Relaxed structures from a DFT study of interstitial S inside the layer in free-standing monolayer TiS3

They can include metastable forms and reference structures, such as a clean host or a free molecule. Learned potentials proposed many of the starting structures, and made any amorphous part.

A slab (S145Ti48), relaxed in r2SCAN+rVV10:
193
Lattice="20.407 0 0 0 20.027 0 0 0 22" pbc="T T F"
S 0 11.445 7.908
S 3.447 11.456 7.939
S 16.961 11.456 7.939
S 6.792 1.465 8.047
S 10.204 1.465 8.041
S 13.617 1.465 8.046
S 6.791 3.5 8.043
S 10.204 3.499 8.033
S 13.618 3.5 8.043
S 0.001 6.446 7.978
S 3.422 6.45 7.982
S 6.824 6.469 7.99
S 10.205 6.472 8.003
S 13.586 6.469 7.99
S 16.986 6.45 7.982
S 0.001 8.481 7.954
S 3.415 8.486 7.96
S 6.816 8.505 7.987
S 10.205 8.507 7.996
S 13.593 8.505 7.988
S 16.994 8.486 7.96
S 6.835 11.492 7.982
S 10.204 11.495 8.006
S 13.573 11.491 7.982
S 0.001 13.479 7.962
S 3.424 13.491 7.956
S 6.821 13.527 7.994
S 10.204 13.53 8.006
S 13.587 13.527 7.994
S 16.984 13.491 7.956
S -0.002 16.481 7.991
S 3.44 16.51 8.02
S 16.966 16.511 8.02
S 3.372 1.447 8.12
S 17.037 1.447 8.118
S 0.002 3.48 8.078
S 3.376 3.48 8.064
S 17.034 3.48 8.062
S 6.791 16.512 8.069
S 10.203 16.501 8.056
S 13.614 16.512 8.068
S 0.001 18.514 8.125
S 6.788 18.545 8.088
S 10.203 18.536 8.056
S 13.617 18.545 8.087
S 3.425 18.551 8.081
S 16.981 18.552 8.078
S 0.002 1.447 8.162
Ti 1.723 12.437 9.426
Ti 18.685 12.437 9.426
Ti 8.502 2.489 9.538
Ti 11.907 2.489 9.538
Ti 1.712 7.484 9.462
Ti 5.117 7.489 9.479
Ti 8.509 7.494 9.501
Ti 11.9 7.493 9.501
Ti 15.293 7.489 9.479
Ti 18.697 7.484 9.461
Ti 5.121 12.484 9.472
Ti 8.51 12.508 9.507
Ti 11.898 12.508 9.507
Ti 15.287 12.484 9.472
Ti 1.762 17.437 9.508
Ti 18.644 17.442 9.507
Ti 1.693 2.506 9.619
Ti 5.1 2.495 9.554
Ti 15.309 2.495 9.553
Ti 18.717 2.506 9.617
Ti 5.1 17.512 9.594
Ti 8.503 17.517 9.558
Ti 11.903 17.517 9.557
Ti 15.306 17.513 9.592
S 1.715 9.965 10.342
S 18.694 9.965 10.342
S 1.75 14.867 10.35
S 18.658 14.867 10.349
S 1.709 5.023 10.425
S 5.109 5.008 10.415
S 8.506 4.993 10.413
S 11.903 4.993 10.413
S 15.301 5.007 10.415
S 18.701 5.023 10.424
S 5.12 9.99 10.365
S 8.51 10 10.389
S 11.898 10 10.389
S 15.289 9.99 10.366
S 5.113 14.998 10.41
S 8.506 15.012 10.425
S 11.902 15.012 10.424
S 15.295 14.998 10.41
S 8.5 20.014 10.447
S 11.908 20.014 10.447
S 5.07 0.002 10.496
S 15.337 0 10.493
S 18.787 0.009 10.65
S 1.624 0.01 10.651
S 20.402 16.993 11.12
S 0.001 7.52 11.216
S 3.417 7.51 11.235
S 16.993 7.51 11.236
S 0 12.393 11.183
S 3.416 12.454 11.217
S 16.992 12.455 11.218
S 3.426 2.549 11.339
S 6.809 2.5 11.312
S 10.205 2.493 11.303
S 13.6 2.499 11.311
S 16.983 2.547 11.337
S 6.807 7.499 11.262
S 10.205 7.498 11.271
S 13.602 7.499 11.262
S 6.802 12.496 11.261
S 10.204 12.505 11.277
S 13.605 12.496 11.261
S 6.792 17.513 11.337
S 10.203 17.512 11.324
S 13.614 17.512 11.336
S 0 2.637 11.386
S 3.331 17.478 11.354
S 17.073 17.48 11.353
Ti 0.001 9.971 12.116
Ti 3.405 9.987 12.127
Ti 6.804 9.998 12.149
Ti 13.604 9.998 12.15
Ti 17.004 9.987 12.127
Ti 0 14.731 12.148
Ti 6.808 0 12.223
Ti 6.807 5.012 12.183
Ti 10.205 4.999 12.181
Ti 13.603 5.011 12.182
Ti 0.001 5.103 12.2
Ti 3.407 5.061 12.193
Ti 17.002 5.059 12.192
Ti 10.204 10.001 12.161
Ti 3.396 14.927 12.165
Ti 17.011 14.927 12.165
Ti 6.797 14.997 12.186
Ti 10.203 15.006 12.193
Ti 13.609 14.997 12.186
Ti 10.204 20.008 12.21
Ti 13.601 20.024 12.222
Ti 3.39 0.13 12.293
Ti 17.019 0.123 12.29
Ti 0.001 0.39 12.609
S 0.033 18.029 12.805
S 1.713 6.199 13.603
S 18.694 6.195 13.606
S 1.704 8.984 13.645
S 5.101 8.977 13.635
S 15.308 8.976 13.635
S 18.705 8.985 13.646
S 1.691 11.02 13.594
S 5.089 11.01 13.641
S 15.32 11.01 13.641
S 18.717 11.02 13.593
S 1.627 15.862 13.627
S 18.779 15.867 13.624
S 8.53 1.014 13.702
S 11.876 1.014 13.701
S 5.095 4.011 13.675
S 8.5 3.995 13.69
S 11.91 3.994 13.69
S 15.316 4.01 13.675
S 5.122 6.045 13.702
S 8.512 6.029 13.676
S 11.897 6.028 13.676
S 15.287 6.044 13.701
S 8.501 8.985 13.658
S 11.907 8.984 13.658
S 8.499 11.018 13.656
S 11.91 11.018 13.656
S 1.771 13.812 13.657
S 18.638 13.819 13.662
S 5.126 13.952 13.673
S 8.507 13.978 13.684
S 11.9 13.978 13.684
S 15.282 13.952 13.673
S 5.059 15.985 13.677
S 8.492 16.012 13.696
S 11.915 16.012 13.696
S 15.347 15.985 13.677
S 5.086 19.031 13.711
S 8.498 19.007 13.728
S 11.913 19.007 13.728
S 15.328 19.03 13.713
S 5.194 1.035 13.786
S 15.21 1.033 13.781
S 18.511 1.443 13.829
S 1.881 1.453 13.828
S 1.702 4.172 13.786
S 18.711 4.167 13.782
S 1.789 19.463 14.092
S 18.639 19.45 14.073

A slab (S145Ti48), relaxed in r2SCAN+rVV10:
193
Lattice="20.407 0 0 0 20.027 0 0 0 22" pbc="T T F"
S 20.25 18.063 7.913
S 20.375 3.63 8.23
S 20.388 13.338 8.218
S 3.465 16.428 8.16
S 16.873 16.417 8.225
S 10.234 1.491 8.331
S 13.635 1.478 8.305
S 17.072 1.505 8.269
S 3.487 1.622 8.341
S 10.243 3.526 8.339
S 13.609 3.512 8.318
S 16.979 3.538 8.29
S 6.889 3.557 8.33
S 3.526 3.657 8.258
S 10.199 6.494 8.339
S 13.606 6.48 8.332
S 17.02 6.484 8.331
S 0.006 8.507 8.313
S 6.821 8.544 8.346
S 10.218 8.529 8.339
S 13.615 8.515 8.332
S 17.011 8.518 8.342
S 16.963 11.441 8.306
S 3.396 11.466 8.3
S 6.792 11.494 8.33
S 10.177 11.493 8.331
S 13.564 11.47 8.329
S 3.371 13.498 8.35
S 6.777 13.528 8.325
S 10.188 13.528 8.324
S 13.594 13.504 8.322
S 16.992 13.475 8.335
S 20.252 16.072 8.277
S 6.815 16.513 8.317
S 10.175 16.506 8.328
S 13.532 16.476 8.313
S 3.34 18.461 8.258
S 6.76 18.546 8.316
S 10.174 18.541 8.318
S 13.568 18.511 8.305
S 16.94 18.452 8.287
S 6.85 1.522 8.352
S 0.165 1.581 8.382
S 0.022 6.472 8.386
S 3.406 6.532 8.366
S 6.798 6.51 8.357
S 3.42 8.562 8.361
S 20.383 11.315 8.414
Ti 1.605 17.196 9.592
Ti 18.62 17.324 9.719
Ti 8.552 2.519 9.848
Ti 11.935 2.493 9.829
Ti 15.327 2.489 9.8
Ti 18.731 2.547 9.767
Ti 5.185 2.595 9.839
Ti 1.779 2.803 9.774
Ti 8.516 7.522 9.847
Ti 11.912 7.503 9.836
Ti 15.309 7.494 9.833
Ti 18.71 7.503 9.841
Ti 1.681 12.435 9.82
Ti 18.677 12.427 9.817
Ti 5.087 12.5 9.828
Ti 8.486 12.52 9.83
Ti 11.883 12.505 9.829
Ti 15.278 12.474 9.826
Ti 5.068 17.506 9.798
Ti 8.485 17.535 9.825
Ti 11.876 17.517 9.823
Ti 15.255 17.472 9.8
Ti 1.708 7.545 9.857
Ti 5.12 7.544 9.86
S 0.887 19.453 9.863
S 18.575 19.987 10.595
S 5.176 0.034 10.734
S 8.534 0.008 10.725
S 8.531 5.024 10.745
S 11.923 5.001 10.726
S 15.32 4.996 10.715
S 18.719 5.023 10.726
S 5.104 10.023 10.749
S 8.5 10.022 10.736
S 11.896 10.004 10.73
S 15.292 9.988 10.734
S 1.673 14.892 10.681
S 18.633 14.907 10.694
S 5.073 15.017 10.698
S 8.477 15.025 10.714
S 11.871 15.007 10.718
S 15.26 14.977 10.709
S 11.918 20.017 10.713
S 15.289 20.001 10.678
S 2.093 0.658 10.844
S 1.734 5.117 10.766
S 5.144 5.065 10.761
S 1.703 9.997 10.763
S 18.686 9.973 10.752
S 0.002 2.59 11.533
S 20.355 17.313 11.454
S 3.294 17.533 11.462
S 16.994 17.451 11.534
S 6.854 2.536 11.62
S 10.244 2.506 11.608
S 13.639 2.491 11.584
S 17.032 2.498 11.55
S 3.518 2.665 11.634
S 3.421 7.548 11.635
S 6.825 7.535 11.624
S 10.217 7.513 11.61
S 13.609 7.496 11.603
S 17.001 7.492 11.607
S 20.404 7.523 11.624
S 3.388 12.492 11.595
S 6.786 12.527 11.597
S 10.184 12.516 11.598
S 13.58 12.495 11.597
S 16.975 12.465 11.595
S 20.376 12.463 11.589
S 6.768 17.532 11.577
S 10.187 17.518 11.593
S 13.589 17.499 11.583
Ti 0.053 0.044 12.229
Ti 3.356 15.008 12.449
Ti 17.043 19.992 12.417
Ti 6.847 0.005 12.491
Ti 0 5.039 12.511
Ti 6.844 5.041 12.525
Ti 10.236 5.009 12.504
Ti 13.626 4.99 12.488
Ti 17.015 4.99 12.487
Ti 3.441 5.085 12.546
Ti 3.404 10.024 12.528
Ti 6.806 10.033 12.511
Ti 10.201 10.016 12.5
Ti 13.593 9.997 12.5
Ti 16.986 9.986 12.513
Ti 20.393 9.998 12.521
Ti 20.355 14.945 12.456
Ti 6.767 15.032 12.472
Ti 10.172 15.019 12.486
Ti 13.57 14.999 12.484
Ti 16.96 14.969 12.478
Ti 10.242 20.02 12.488
Ti 13.646 20.005 12.47
Ti 3.52 0.051 12.581
S 1.7 18.98 13.735
S 18.759 1.009 13.792
S 1.719 3.98 13.948
S 1.637 16.008 13.947
S 18.655 16.017 13.93
S 5.036 16.075 13.919
S 15.381 18.975 13.949
S 18.869 19.013 13.872
S 5.196 1.031 14.045
S 8.554 1.012 13.995
S 11.946 1.003 13.979
S 15.346 0.982 13.956
S 5.131 4.043 14.038
S 8.533 4 14.012
S 11.929 3.979 13.998
S 15.322 3.958 13.979
S 18.724 3.988 14.009
S 8.558 6.035 14.021
S 11.945 6.014 13.998
S 15.323 5.994 13.997
S 18.697 6.024 13.994
S 5.158 6.077 14.036
S 1.698 8.986 14.007
S 5.106 9.032 14.034
S 8.499 9.01 14.007
S 11.889 8.991 14.003
S 15.282 8.972 14.005
S 18.691 8.988 14.03
S 1.688 11.02 14.033
S 8.513 11.045 14.007
S 11.904 11.025 14
S 15.291 11.007 14.01
S 18.687 11.022 14.001
S 5.111 11.067 14.004
S 1.677 13.972 13.953
S 5.059 14.042 13.984
S 8.462 14.012 13.98
S 11.867 13.995 13.989
S 15.266 13.976 13.986
S 18.669 13.982 14.001
S 8.454 16.046 13.979
S 11.865 16.03 13.984
S 15.263 16.011 13.978
S 8.551 19.006 13.991
S 11.954 18.998 13.985
S 1.693 0.952 14.087
S 1.703 6.013 14.079
S 5.172 19.016 14.056

A slab (S145Ti48, net moment 2 μB), relaxed in r2SCAN+rVV10:
193
Lattice="20.407 0 0 0 20.027 0 0 0 22" pbc="T T F"
S 3.374 1.485 7.947
S 6.779 1.485 7.897
S 10.203 1.493 7.869
S 13.628 1.484 7.898
S 17.033 1.485 7.947
S 0 3.51 7.939
S 3.398 3.519 7.933
S 6.788 3.52 7.896
S 10.204 3.528 7.875
S 13.621 3.519 7.896
S 17.01 3.519 7.934
S 0 6.475 7.928
S 3.402 6.482 7.912
S 6.803 6.488 7.904
S 10.203 6.492 7.9
S 13.603 6.487 7.904
S 17.004 6.483 7.91
S 0 8.508 7.902
S 3.405 8.517 7.905
S 6.803 8.522 7.904
S 10.204 8.526 7.902
S 13.605 8.522 7.903
S 17.002 8.517 7.905
S 0 11.464 7.898
S 3.413 11.471 7.903
S 6.808 11.487 7.905
S 10.204 11.485 7.909
S 13.599 11.487 7.905
S 16.994 11.471 7.902
S 0 13.497 7.913
S 3.405 13.505 7.907
S 6.804 13.521 7.912
S 10.204 13.52 7.907
S 13.603 13.521 7.912
S 17.002 13.505 7.908
S 3.42 16.47 7.921
S 6.789 16.489 7.905
S 10.203 16.478 7.886
S 13.617 16.489 7.905
S 16.987 16.47 7.921
S 3.416 18.507 7.927
S 6.791 18.523 7.918
S 10.204 18.513 7.876
S 13.618 18.523 7.917
S 16.992 18.507 7.928
S 0 1.48 8.017
S 0 16.462 7.96
S 0.001 18.496 7.994
Ti 5.113 2.502 9.426
Ti 8.507 2.507 9.377
Ti 11.9 2.506 9.377
Ti 15.294 2.502 9.426
Ti 1.708 7.508 9.411
Ti 5.109 7.503 9.408
Ti 8.505 7.507 9.403
Ti 11.902 7.507 9.403
Ti 15.298 7.503 9.408
Ti 18.698 7.508 9.411
Ti 1.71 12.472 9.402
Ti 5.111 12.494 9.41
Ti 8.506 12.503 9.41
Ti 11.901 12.503 9.41
Ti 15.296 12.494 9.41
Ti 18.697 12.472 9.402
Ti 1.767 17.455 9.415
Ti 5.122 17.499 9.442
Ti 8.511 17.5 9.389
Ti 11.896 17.5 9.389
Ti 15.285 17.499 9.442
Ti 18.641 17.455 9.415
Ti 1.734 2.528 9.453
Ti 18.673 2.528 9.453
S 8.525 20.022 10.249
S 11.883 20.022 10.249
S 5.119 -0.002 10.323
S 1.712 5.03 10.337
S 5.102 5.005 10.312
S 8.503 5.007 10.288
S 11.904 5.007 10.287
S 15.306 5.005 10.312
S 18.695 5.03 10.337
S 1.706 9.989 10.303
S 5.108 10 10.304
S 8.504 10.005 10.304
S 11.903 10.005 10.304
S 15.299 10 10.304
S 18.701 9.989 10.303
S 1.72 14.945 10.321
S 18.687 14.945 10.321
S 5.105 15.003 10.319
S 8.503 15.006 10.3
S 11.904 15.006 10.3
S 15.303 15.003 10.318
S 1.786 19.958 10.331
S 15.289 20.024 10.324
S 18.622 19.957 10.332
S 10.204 2.509 11.145
S 3.415 2.502 11.218
S 6.82 2.508 11.165
S 13.587 2.508 11.165
S 16.993 2.502 11.219
S 0 7.519 11.18
S 3.411 7.506 11.18
S 6.807 7.503 11.175
S 10.204 7.504 11.171
S 13.6 7.503 11.175
S 16.996 7.506 11.179
S 0 12.45 11.17
S 3.41 12.484 11.177
S 6.806 12.504 11.18
S 10.204 12.508 11.179
S 13.601 12.504 11.18
S 16.997 12.484 11.177
S 0 17.169 11.2
S 3.388 17.501 11.232
S 6.819 17.508 11.177
S 10.204 17.511 11.158
S 13.588 17.508 11.177
S 17.02 17.5 11.232
S 0 2.734 11.251
Ti 0.001 0.487 11.696
Ti 6.863 0.02 12.025
Ti 10.204 0.014 12.023
Ti 13.545 0.02 12.025
Ti 3.416 5.022 12.098
Ti 6.814 5.005 12.067
Ti 10.204 5.003 12.055
Ti 13.593 5.005 12.066
Ti 16.991 5.021 12.098
Ti 0 5.104 12.135
Ti 0 9.988 12.075
Ti 3.408 9.995 12.074
Ti 6.807 10.003 12.074
Ti 10.204 10.005 12.072
Ti 13.6 10.003 12.073
Ti 16.998 9.995 12.074
Ti 0 14.836 12.121
Ti 3.413 14.965 12.097
Ti 6.812 15.01 12.077
Ti 10.204 15.017 12.068
Ti 13.596 15.01 12.077
Ti 16.994 14.966 12.097
Ti 3.489 0.004 12.184
Ti 16.919 0.003 12.186
S 0.004 18.398 12.815
S 8.561 19.017 13.524
S 11.847 19.016 13.524
S 1.69 0.976 13.579
S 5.186 1.007 13.625
S 8.528 1.022 13.552
S 11.88 1.021 13.551
S 15.222 1.007 13.626
S 18.718 0.973 13.581
S 1.711 4.039 13.629
S 5.117 3.985 13.572
S 8.51 3.985 13.563
S 11.897 3.984 13.563
S 15.29 3.985 13.572
S 18.696 4.038 13.628
S 5.125 6.019 13.592
S 8.513 6.019 13.563
S 11.895 6.019 13.563
S 15.282 6.019 13.591
S 1.726 6.074 13.605
S 18.681 6.074 13.606
S 1.705 8.979 13.578
S 5.108 8.981 13.573
S 8.506 8.988 13.575
S 11.901 8.988 13.575
S 15.299 8.981 13.573
S 18.702 8.979 13.578
S 1.698 11.01 13.569
S 5.101 11.015 13.577
S 8.504 11.022 13.574
S 11.904 11.022 13.574
S 15.306 11.015 13.576
S 18.708 11.01 13.57
S 1.748 13.91 13.624
S 18.659 13.911 13.623
S 5.136 13.979 13.587
S 8.515 13.997 13.571
S 11.892 13.997 13.571
S 15.271 13.98 13.588
S 1.684 15.945 13.592
S 18.724 15.945 13.591
S 5.089 16.014 13.59
S 8.502 16.032 13.579
S 11.906 16.032 13.579
S 15.319 16.015 13.589
S 5.333 19.01 13.569
S 15.073 19.01 13.57
S 2.356 19.173 14.131
S 18.052 19.169 14.13

A slab (S145Ti48, charge +1, net moment 1 μB), relaxed in r2SCAN+rVV10:
193
Lattice="20.407 0 0 0 20.027 0 0 0 22" pbc="T T F"
S 6.781 1.487 7.901
S 10.203 1.495 7.871
S 13.626 1.487 7.901
S 3.397 3.521 7.937
S 6.788 3.522 7.899
S 10.203 3.53 7.878
S 13.619 3.522 7.899
S 17.01 3.521 7.937
S 0 6.478 7.926
S 3.403 6.483 7.913
S 6.804 6.489 7.905
S 10.203 6.494 7.901
S 13.603 6.489 7.905
S 17.004 6.483 7.913
S 0 8.51 7.906
S 3.404 8.516 7.906
S 6.802 8.523 7.905
S 10.203 8.527 7.903
S 13.605 8.522 7.905
S 17.003 8.516 7.906
S 0 11.464 7.899
S 3.413 11.47 7.904
S 6.809 11.487 7.907
S 10.203 11.486 7.911
S 13.598 11.487 7.906
S 16.994 11.47 7.904
S 0 13.496 7.914
S 3.405 13.503 7.909
S 6.804 13.521 7.913
S 10.203 13.519 7.908
S 13.603 13.52 7.913
S 17.002 13.503 7.909
S 3.422 16.469 7.927
S 6.791 16.489 7.911
S 10.203 16.479 7.893
S 13.616 16.489 7.911
S 16.985 16.469 7.926
S 3.418 18.505 7.931
S 6.791 18.524 7.923
S 10.203 18.514 7.881
S 13.615 18.524 7.922
S 16.989 18.506 7.931
S 0 1.484 8.02
S 3.378 1.486 7.952
S 17.029 1.486 7.952
S 0 3.514 7.952
S 0 16.463 7.967
S 0 18.496 8.001
Ti 5.118 2.505 9.426
Ti 8.508 2.509 9.377
Ti 11.898 2.509 9.377
Ti 15.289 2.505 9.426
Ti 1.709 7.508 9.41
Ti 5.11 7.505 9.407
Ti 8.506 7.508 9.402
Ti 11.901 7.508 9.402
Ti 15.297 7.504 9.407
Ti 18.699 7.508 9.41
Ti 1.71 12.471 9.401
Ti 5.112 12.493 9.41
Ti 8.506 12.503 9.41
Ti 11.9 12.503 9.41
Ti 15.295 12.493 9.409
Ti 18.697 12.471 9.401
Ti 1.769 17.455 9.415
Ti 5.126 17.499 9.444
Ti 8.513 17.501 9.392
Ti 11.894 17.501 9.392
Ti 15.28 17.499 9.443
Ti 18.638 17.455 9.415
Ti 1.738 2.529 9.453
Ti 18.669 2.529 9.453
S 1.712 5.028 10.338
S 5.103 5.004 10.313
S 8.503 5.007 10.289
S 11.904 5.007 10.288
S 15.304 5.004 10.313
S 18.695 5.029 10.338
S 1.707 9.989 10.305
S 5.108 10 10.305
S 8.504 10.006 10.305
S 11.903 10.006 10.305
S 15.299 10 10.305
S 18.7 9.989 10.305
S 1.72 14.945 10.321
S 18.687 14.945 10.321
S 5.105 15.005 10.32
S 8.504 15.008 10.302
S 11.903 15.008 10.302
S 15.302 15.005 10.32
S 1.789 19.96 10.329
S 5.123 20.025 10.325
S 8.526 20.023 10.253
S 11.881 20.023 10.253
S 15.284 20.025 10.324
S 18.618 19.96 10.329
S 10.204 2.51 11.147
S 3.413 2.503 11.22
S 6.819 2.509 11.168
S 13.588 2.509 11.167
S 16.993 2.503 11.219
S 0 7.518 11.181
S 3.411 7.505 11.18
S 6.807 7.503 11.176
S 10.204 7.505 11.172
S 13.6 7.503 11.176
S 16.996 7.505 11.18
S 0 12.451 11.17
S 3.41 12.485 11.177
S 6.806 12.505 11.181
S 10.203 12.508 11.18
S 13.601 12.505 11.181
S 16.997 12.485 11.177
S -0.001 17.171 11.201
S 3.382 17.5 11.233
S 6.816 17.508 11.181
S 10.203 17.511 11.162
S 13.591 17.508 11.18
S 17.024 17.5 11.233
S 0 2.732 11.255
Ti 0.001 0.483 11.692
Ti 6.862 0.02 12.029
Ti 10.203 0.015 12.029
Ti 13.544 0.02 12.029
Ti 3.417 5.023 12.101
Ti 6.815 5.007 12.07
Ti 10.204 5.005 12.058
Ti 13.592 5.007 12.069
Ti 16.99 5.023 12.1
Ti 0 5.103 12.138
Ti 0 9.987 12.078
Ti 3.409 9.995 12.077
Ti 6.808 10.003 12.077
Ti 10.204 10.006 12.075
Ti 13.599 10.003 12.076
Ti 16.998 9.995 12.077
Ti 0 14.836 12.124
Ti 3.414 14.965 12.099
Ti 6.812 15.008 12.081
Ti 10.203 15.015 12.072
Ti 13.595 15.008 12.08
Ti 16.993 14.964 12.099
Ti 3.489 0.003 12.188
Ti 16.917 0.003 12.185
S 0.001 18.398 12.816
S 8.561 19.017 13.527
S 11.846 19.017 13.527
S 1.685 0.97 13.577
S 5.184 1.007 13.627
S 8.526 1.021 13.556
S 11.88 1.021 13.555
S 15.222 1.007 13.625
S 18.717 0.969 13.578
S 1.712 4.038 13.629
S 5.119 3.987 13.574
S 8.511 3.986 13.564
S 11.897 3.986 13.563
S 15.289 3.987 13.573
S 18.696 4.038 13.628
S 5.124 6.02 13.592
S 8.512 6.02 13.564
S 11.895 6.02 13.564
S 15.283 6.02 13.591
S 1.726 6.073 13.605
S 18.681 6.072 13.606
S 1.705 8.979 13.579
S 5.109 8.982 13.574
S 8.506 8.988 13.576
S 11.901 8.988 13.576
S 15.298 8.982 13.574
S 18.702 8.978 13.579
S 1.699 11.009 13.57
S 5.101 11.015 13.577
S 8.503 11.022 13.575
S 11.904 11.022 13.575
S 15.306 11.015 13.577
S 18.708 11.009 13.57
S 1.747 13.911 13.622
S 18.66 13.911 13.621
S 5.135 13.981 13.59
S 8.515 13.997 13.573
S 11.892 13.996 13.573
S 15.272 13.98 13.589
S 1.684 15.944 13.59
S 18.722 15.944 13.59
S 5.088 16.015 13.587
S 8.501 16.031 13.581
S 11.905 16.03 13.58
S 15.318 16.014 13.587
S 5.335 19.012 13.576
S 15.073 19.011 13.575
S 2.358 19.171 14.129
S 18.052 19.166 14.124

A slab (S145Ti48, charge +1, net moment 1 μB), relaxed in r2SCAN+rVV10:
193
Lattice="20.407 0 0 0 20.027 0 0 0 22" pbc="T T F"
S 19.804 17.527 7.613
S 20.402 1.623 8.588
S 20.403 13.398 8.592
S 3.404 1.499 8.704
S 6.808 1.488 8.713
S 10.209 1.486 8.718
S 13.608 1.489 8.715
S 17.005 1.498 8.712
S 3.417 3.532 8.69
S 6.818 3.521 8.713
S 10.212 3.519 8.719
S 13.606 3.522 8.716
S 17.003 3.531 8.694
S 0 6.49 8.711
S 3.404 6.494 8.717
S 6.805 6.492 8.718
S 10.207 6.492 8.718
S 13.608 6.492 8.721
S 17.006 6.494 8.72
S 0 8.529 8.711
S 3.403 8.527 8.719
S 6.805 8.525 8.717
S 10.207 8.526 8.718
S 13.608 8.525 8.72
S 17.007 8.527 8.723
S 3.416 11.487 8.689
S 6.817 11.495 8.715
S 10.212 11.499 8.72
S 13.604 11.495 8.718
S 17.001 11.49 8.693
S 3.404 13.52 8.707
S 6.807 13.528 8.714
S 10.208 13.532 8.719
S 13.608 13.529 8.715
S 17.006 13.523 8.714
S 3.5 16.51 8.702
S 6.857 16.506 8.719
S 10.229 16.506 8.724
S 13.607 16.507 8.726
S 16.95 16.51 8.668
S 3.496 18.536 8.703
S 6.855 18.538 8.717
S 10.229 18.539 8.724
S 13.611 18.537 8.725
S 16.955 18.536 8.668
S 20.404 3.66 8.781
S 20.402 11.361 8.781
S 0.236 16.115 8.866
S 0.236 18.935 8.871
Ti 18.808 17.523 10.025
Ti 1.697 2.539 10.178
Ti 5.108 2.509 10.206
Ti 8.511 2.503 10.216
Ti 11.911 2.503 10.218
Ti 15.31 2.51 10.21
Ti 18.713 2.532 10.189
Ti 1.7 7.509 10.211
Ti 5.104 7.509 10.216
Ti 8.506 7.509 10.216
Ti 11.907 7.509 10.218
Ti 15.308 7.509 10.22
Ti 18.709 7.51 10.215
Ti 1.696 12.479 10.179
Ti 5.108 12.508 10.207
Ti 8.511 12.514 10.217
Ti 11.911 12.515 10.219
Ti 15.31 12.509 10.211
Ti 18.713 12.488 10.19
Ti 1.767 17.523 10.201
Ti 5.153 17.523 10.216
Ti 8.535 17.523 10.226
Ti 11.92 17.523 10.225
Ti 15.317 17.523 10.235
S 1.702 0.022 11.072
S 5.122 0.004 11.105
S 8.519 0.002 11.12
S 11.914 0.002 11.12
S 15.31 0.003 11.107
S 18.707 0.008 11.073
S 1.712 5.016 11.12
S 5.106 5.007 11.114
S 8.508 5.006 11.115
S 11.908 5.006 11.117
S 15.308 5.008 11.118
S 18.699 5.017 11.125
S 1.71 10.003 11.12
S 5.106 10.011 11.114
S 8.508 10.011 11.116
S 11.908 10.012 11.118
S 15.308 10.011 11.119
S 18.698 10.002 11.125
S 1.702 14.997 11.073
S 5.122 15.014 11.106
S 8.52 15.015 11.121
S 11.914 15.016 11.121
S 15.31 15.016 11.107
S 18.707 15.012 11.074
S 0.022 17.523 11.935
S 17.082 17.523 11.898
S 0.005 2.503 11.956
S 3.4 2.506 11.961
S 6.808 2.504 11.978
S 10.211 2.504 11.984
S 13.614 2.503 11.981
S 17.017 2.507 11.967
S 0.002 7.509 11.983
S 3.404 7.509 11.983
S 6.806 7.509 11.982
S 10.206 7.509 11.983
S 13.606 7.509 11.986
S 17.006 7.509 11.987
S 0.005 12.517 11.956
S 3.4 12.511 11.962
S 6.808 12.513 11.979
S 10.211 12.513 11.985
S 13.613 12.515 11.982
S 17.016 12.512 11.968
S 3.447 17.522 11.966
S 6.839 17.522 11.99
S 10.226 17.522 11.995
S 13.614 17.523 11.99
Ti 0.001 15.027 12.847
Ti 17.026 15.023 12.85
Ti 0.002 20.019 12.846
Ti 17.027 20.023 12.849
Ti 3.418 0.001 12.855
Ti 6.82 0.003 12.881
Ti 10.22 0.003 12.89
Ti 13.622 0 12.881
Ti 0.002 5.007 12.879
Ti 3.406 5.006 12.884
Ti 6.807 5.006 12.88
Ti 10.208 5.007 12.883
Ti 13.608 5.005 12.884
Ti 17.007 5.007 12.889
Ti 0.002 10.012 12.879
Ti 3.406 10.012 12.884
Ti 6.806 10.011 12.881
Ti 10.207 10.01 12.883
Ti 13.607 10.012 12.884
Ti 17.006 10.011 12.889
Ti 3.417 15.017 12.856
Ti 6.819 15.015 12.881
Ti 10.22 15.015 12.89
Ti 13.621 15.018 12.882
S 1.705 1.012 14.341
S 18.725 1.014 14.345
S 1.705 14.007 14.342
S 18.725 14.006 14.346
S 1.708 16.041 14.337
S 18.721 16.04 14.348
S 1.709 19.005 14.337
S 18.722 19.007 14.347
S 5.101 1.019 14.362
S 8.513 1.02 14.384
S 11.924 1.019 14.383
S 15.336 1.004 14.37
S 1.702 3.986 14.377
S 5.107 3.988 14.38
S 8.505 3.989 14.379
S 11.905 3.989 14.381
S 15.304 3.984 14.381
S 18.71 3.987 14.38
S 1.705 6.02 14.381
S 5.107 6.021 14.38
S 8.507 6.023 14.38
S 11.908 6.023 14.381
S 15.308 6.018 14.387
S 18.713 6.02 14.384
S 1.703 8.999 14.381
S 5.106 8.996 14.38
S 8.505 8.994 14.381
S 11.907 8.995 14.382
S 15.306 8.999 14.387
S 18.712 8.999 14.385
S 1.702 11.033 14.377
S 5.107 11.03 14.381
S 8.505 11.027 14.38
S 11.905 11.028 14.382
S 15.304 11.033 14.382
S 18.71 11.033 14.38
S 5.1 13.999 14.363
S 8.512 13.997 14.385
S 11.924 13.998 14.384
S 15.335 14.014 14.37
S 5.105 16.032 14.368
S 8.513 16.031 14.386
S 11.922 16.032 14.387
S 15.333 16.048 14.353
S 5.106 19.013 14.368
S 8.514 19.014 14.385
S 11.922 19.013 14.387
S 15.333 18.998 14.351
